Relaxed crystal structures

BaAg4O3 (R-3m), relaxed in r2SCAN:
{"group": "R-3m", "cell": {"a": 3.671, "c": 33.041}, "sites": [["Ag", "6c", 0, 0, 0.1347], ["Ag", "6c", 0, 0, 0.2523], ["Ba", "3a", 0, 0, 0], ["O", "3b", 0, 0, 0.5], ["O", "6c", 0, 0, 0.3815]]}

BaAg4O3 (Pbcm), relaxed in r2SCAN:
{"group": "Pbcm", "cell": {"a": 13.042, "b": 6.371, "c": 6.969}, "sites": [["Ba", "4c", 0.0869, 0.25, 0], ["O", "4d", 0.0387, 0.5438, 0.25], ["O", "4d", 0.2291, 0.0592, 0.25], ["O", "4d", 0.3988, 0.5371, 0.25], ["Ag", "8e", 0.3248, -0.0022, 0.0153], ["Ag", "4d", 0.1542, 0.7631, 0.25], ["Ag", "4d", 0.4982, 0.2835, 0.25]]}

BaAg4O3 (P-6c2), relaxed in r2SCAN:
{"group": "P-6c2", "cell": {"a": 6.865, "c": 6.667}, "sites": [["Ba", "2a", 0, 0, 0], ["O", "6k", 0.3209, 1.0223, 0.25], ["Ag", "6j", 0.5254, 0.4746, 0], ["Ag", "2d", "1/3", "2/3", 0.25]]}

BaAg4O3 (P1), relaxed in r2SCAN:
{"group": "P1", "cell": {"a": 4.277, "b": 4.273, "c": 74.45, "alpha": 88.97, "beta": 88.82, "gamma": 89.95}, "sites": [["Ag", "1a", 0, 0, 0], ["O", "1a", 0.4998, -0.0002, 0.0007], ["O", "1a", -0.0003, 0.4997, 0.0008], ["Ba", "1a", 0.4917, 0.4928, 0.0232], ["Ag", "1a", 0.9828, 0.985, 0.0482], ["O", "1a", 0.4827, 0.985, 0.0485], ["O", "1a", 0.9827, 0.4849, 0.0485], ["Ba", "1a", 0.4741, 0.4774, 0.0727], ["Ag", "1a", 0.9652, 0.9697, 0.0975], ["O", "1a", 0.4652, 0.9697, 0.0977], ["O", "1a", 0.9652, 0.4697, 0.0977], ["Ba", "1a", 0.4564, 0.4622, 0.1221], ["Ag", "1a", 0.9476, 0.9545, 0.1469], ["O", "1a", 0.4476, 0.9545, 0.1469], ["O", "1a", 0.9476, 0.4545, 0.1469], ["Ba", "1a", 0.4388, 0.4469, 0.1714], ["Ag", "1a", 0.93, 0.9393, 0.1962], ["O", "1a", 0.43, 0.9392, 0.1962], ["O", "1a", 0.93, 0.4393, 0.1962], ["Ba", "1a", 0.4212, 0.4317, 0.2208], ["Ag", "1a", 0.9124, 0.924, 0.2455], ["O", "1a", 0.4124, 0.924, 0.2455], ["O", "1a", 0.9124, 0.424, 0.2455], ["Ba", "1a", 0.4036, 0.4164, 0.2701], ["Ag", "1a", 0.8948, 0.9087, 0.2948], ["O", "1a", 0.3948, 0.9087, 0.2948], ["O", "1a", 0.8947, 0.4087, 0.2948], ["Ba", "1a", 0.386, 0.4011, 0.3194], ["Ag", "1a", 0.8771, 0.8935, 0.3441], ["O", "1a", 0.3771, 0.8935, 0.3441], ["O", "1a", 0.8771, 0.3934, 0.3442], ["Ba", "1a", 0.3684, 0.3858, 0.3686], ["Ag", "1a", 0.8594, 0.8781, 0.3934], ["O", "1a", 0.3595, 0.8782, 0.3933], ["O", "1a", 0.8594, 0.378, 0.3937], ["Ba", "1a", 0.3506, 0.3705, 0.4177], ["Ag", "1a", 0.8431, 0.8621, 0.4426], ["O", "1a", 0.3426, 0.8633, 0.4421], ["O", "1a", 0.8433, 0.3617, 0.4439], ["Ba", "1a", 0.3471, 0.353, 0.4667], ["O", "1a", 0.539, 0.8562, 0.4859], ["Ag", "1a", 0.7791, 0.0945, 0.5051], ["Ag", "1a", 0.3011, 0.642, 0.5078], ["O", "1a", 1.0166, 0.3504, 0.5241], ["Ag", "1a", 0.2224, 0.0593, 0.5429], ["Ag", "1a", 0.7239, 0.556, 0.5431], ["O", "1a", 0.4312, 0.7696, 0.5619], ["Ag", "1a", 0.643, 0.034, 0.5813], ["Ag", "1a", 0.1437, 0.5338, 0.5802], ["O", "1a", 0.8669, 0.3102, 0.5998], ["Ag", "1a", 0.1574, 0.1049, 0.6185], ["Ag", "1a", 0.6573, 0.6051, 0.6184], ["O", "1a", 0.4514, 0.9016, 0.6372], ["Ag", "1a", 0.6789, 0.1687, 0.6562], ["Ag", "1a", 0.1782, 0.668, 0.6562], ["O", "1a", 0.9067, 0.4333, 0.6753], ["Ag", "1a", 0.2072, 0.2393, 0.694], ["Ag", "1a", 0.7072, 0.7391, 0.6936], ["O", "1a", 0.5106, 1.04, 0.7124], ["Ag", "1a", 0.7668, 0.2786, 0.7314], ["Ag", "1a", 0.2671, 0.7788, 0.7316], ["O", "1a", 1.0212, 0.5143, 0.7505], ["Ag", "1a", 0.3013, 0.2913, 0.7693], ["Ag", "1a", 0.7994, 0.7934, 0.7694], ["O", "1a", 0.5731, 1.0669, 0.7884], ["Ag", "1a", 0.3088, -0.1989, 0.8068], ["Ag", "1a", -0.1683, 0.3243, 0.8065], ["O", "1a", 1.0621, 0.5541, 0.8272], ["Ag", "1a", 0.0558, 0.0492, 0.8429], ["Ag", "1a", 0.5563, 0.5487, 0.8429], ["Ag", "1a", 0.5468, 0.0409, 0.8687], ["Ag", "1a", 0.0468, 0.5409, 0.8687], ["Ag", "1a", 0.0376, 0.0327, 0.8946], ["Ag", "1a", 0.5375, 0.5328, 0.8945], ["Ag", "1a", 0.5284, 0.0248, 0.9201], ["Ag", "1a", 0.0283, 0.5247, 0.9202], ["Ag", "1a", 0.0192, 0.0167, 0.9459], ["Ag", "1a", 0.5192, 0.5168, 0.9458], ["Ag", "1a", 0.5101, 0.0088, 0.9713], ["Ag", "1a", 0.01, 0.5088, 0.9714]]}

BaAg4O3 (I-4), relaxed in r2SCAN:
{"group": "I-4", "cell": {"a": 4.274, "c": 17.342}, "sites": [["Ag", "8g", 0.2264, 0.2563, 0.673], ["Ba", "2a", 0, 0, 0], ["O", "2c", 0, 0.5, 0.25], ["O", "4f", 0, 0.5, 0.5847]]}

BaAg4O3 (P4/mmm), relaxed in r2SCAN:
{"group": "P4/mmm", "cell": {"a": 4.313, "c": 56.284}, "sites": [["Ag", "2f", 0, 0.5, 0], ["Ag", "2g", 0, 0, 0.0365], ["O", "4i", 0, 0.5, 0.0373], ["Ba", "2h", 0.5, 0.5, 0.0668], ["Ag", "2g", 0, 0, 0.0996], ["O", "4i", 0, 0.5, 0.0996], ["Ba", "2h", 0.5, 0.5, 0.1324], ["Ag", "2g", 0, 0, 0.1626], ["O", "4i", 0, 0.5, 0.1619], ["Ag", "4i", 0, 0.5, 0.1992], ["Ag", "2g", 0, 0, 0.2357], ["O", "4i", 0, 0.5, 0.2366], ["Ba", "2h", 0.5, 0.5, 0.2659], ["Ag", "2g", 0, 0, 0.2987], ["O", "4i", 0, 0.5, 0.2989], ["Ba", "2h", 0.5, 0.5, 0.3313], ["Ag", "2g", 0, 0, 0.3617], ["O", "4i", 0, 0.5, 0.3612], ["Ag", "4i", 0, 0.5, 0.3997], ["Ag", "2g", 0, 0, 0.433], ["Ag", "2h", 0.5, 0.5, 0.433], ["Ag", "4i", 0, 0.5, 0.4664], ["Ag", "1b", 0, 0, 0.5], ["Ag", "1d", 0.5, 0.5, 0.5]]}

Ba2Ag5O6 (P4/mmm), relaxed in r2SCAN:
{"group": "P4/mmm", "cell": {"a": 4.329, "c": 11.183}, "sites": [["Ag", "2f", 0, 0.5, 0], ["Ag", "2g", 0, 0, 0.1837], ["O", "4i", 0, 0.5, 0.1877], ["Ba", "2h", 0.5, 0.5, 0.3347], ["Ag", "1b", 0, 0, 0.5], ["O", "2e", 0, 0.5, 0.5]]}

BaAg4O3 (Cmcm), relaxed in r2SCAN:
{"group": "Cmcm", "cell": {"a": 12.652, "b": 6.594, "c": 6.847}, "sites": [["Ba", "4a", 0, 0, 0], ["O", "4c", 0, 0.2785, 0.25], ["O", "8g", 0.1555, 0.8294, 0.25], ["Ag", "8g", 0.1085, 0.5166, 0.25], ["Ag", "8d", 0.25, 0.25, 0]]}

BaAg4O3 (P-1), relaxed in r2SCAN:
{"group": "P-1", "cell": {"a": 4.286, "b": 4.272, "c": 74.77, "alpha": 90.1, "beta": 89.76, "gamma": 90.01}, "sites": [["Ag", "1a", 0, 0, 0], ["Ag", "1e", 0.5, 0.5, 0], ["O", "2i", 0.2521, 0.242, 0.019], ["Ag", "2i", 0.457, -0.0533, 0.0375], ["Ag", "2i", 0.9569, 0.4465, 0.0377], ["O", "2i", 0.6631, 0.6562, 0.0563], ["Ag", "2i", 0.9005, -0.0938, 0.0758], ["Ag", "2i", 0.4003, 0.4056, 0.0746], ["O", "2i", 0.1499, 0.168, 0.0941], ["Ag", "2i", 0.4384, -0.0427, 0.1128], ["Ag", "2i", 0.936, 0.4606, 0.1127], ["O", "2i", 0.7276, 0.7503, 0.1315], ["Ag", "2i", 1.0025, 0.0387, 0.1478], ["Ag", "2i", 0.4803, 0.4906, 0.1504], ["O", "2i", 0.2308, 0.2482, 0.1695], ["Ba", "2i", 0.0374, 0.7397, 0.1887], ["Ag", "2i", 0.5234, 0.2421, 0.2127], ["O", "2i", 0.0227, 0.2432, 0.2132], ["O", "2i", 0.5241, 0.7421, 0.2114], ["Ba", "2i", 0.0201, 0.7435, 0.2375], ["Ag", "2i", 0.5185, 0.2443, 0.2617], ["O", "2i", 0.0185, 0.2443, 0.2618], ["O", "2i", 0.5185, 0.7443, 0.2613], ["Ba", "2i", 0.0166, 0.745, 0.2865], ["Ag", "2i", 0.5148, 0.2456, 0.3108], ["O", "2i", 0.0148, 0.2456, 0.3107], ["O", "2i", 0.5148, 0.7456, 0.3106], ["Ba", "2i", 0.0129, 0.7462, 0.3356], ["Ag", "2i", 0.511, 0.2469, 0.3599], ["O", "2i", 0.0111, 0.2468, 0.3596], ["O", "2i", 0.5111, 0.7468, 0.3596], ["Ba", "2i", 0.0091, 0.7474, 0.3848], ["Ag", "2i", 0.5073, 0.248, 0.4078], ["O", "2i", 0.0074, 0.248, 0.4071], ["O", "2i", 0.5074, 0.748, 0.407], ["Ag", "2i", 0.0049, 0.2483, 0.4363], ["Ag", "2i", 0.5048, 0.7484, 0.4363], ["Ag", "2i", 0.5029, 0.2491, 0.4617], ["Ag", "2i", 0.0029, 0.749, 0.4617], ["Ag", "2i", 0.001, 0.2497, 0.4872], ["Ag", "2i", 0.501, 0.7497, 0.4873]]}

BaAg4O3 (Ibam), relaxed in r2SCAN:
{"group": "Ibam", "cell": {"a": 26.151, "b": 6.382, "c": 6.971}, "sites": [["Ba", "8f", 0.2064, 0, 0.25], ["O", "8j", 0.2314, 0.291, 0], ["O", "8j", 0.136, 0.8015, 0], ["O", "8j", 0.0501, 0.253, 0], ["Ag", "16k", 0.0875, 0.7512, 0.2342], ["Ag", "8j", 0.1736, 0.5088, 0], ["Ag", "4c", 0, 0, 0], ["Ag", "4d", 0.5, 0, 0]]}

BaAg4O3 (Pbcm), relaxed in r2SCAN+rVV10:
{"group": "Pbcm", "cell": {"a": 12.918, "b": 6.296, "c": 6.961}, "sites": [["Ba", "4c", 0.0876, 0.25, 0], ["O", "4d", 0.0387, 0.5443, 0.25], ["O", "4d", 0.23, 0.0656, 0.25], ["O", "4d", 0.397, 0.5456, 0.25], ["Ag", "8e", 0.3254, -0.0017, 0.016], ["Ag", "4d", 0.1556, 0.7644, 0.25], ["Ag", "4d", 0.497, 0.2898, 0.25]]}

BaAg4O3 (Pbcn), relaxed in r2SCAN:
{"group": "Pbcn", "cell": {"a": 8.826, "b": 6.743, "c": 19.217}, "sites": [["Ag", "4a", 0, 0, 0], ["Ag", "4c", 0, 0.2968, 0.25], ["Ag", "8d", 0.0073, 0.1051, 0.6677], ["Ag", "8d", 0.2167, 0.3881, 0.7542], ["Ag", "8d", 0.2507, 0.309, 0.9121], ["Ba", "8d", 0.1265, 0.4372, 0.0809], ["O", "8d", 0.0821, 0.3974, 0.8418], ["O", "8d", 0.1108, 0.2676, 0.4949], ["O", "8d", 0.1553, 0.1382, 0.1643]]}
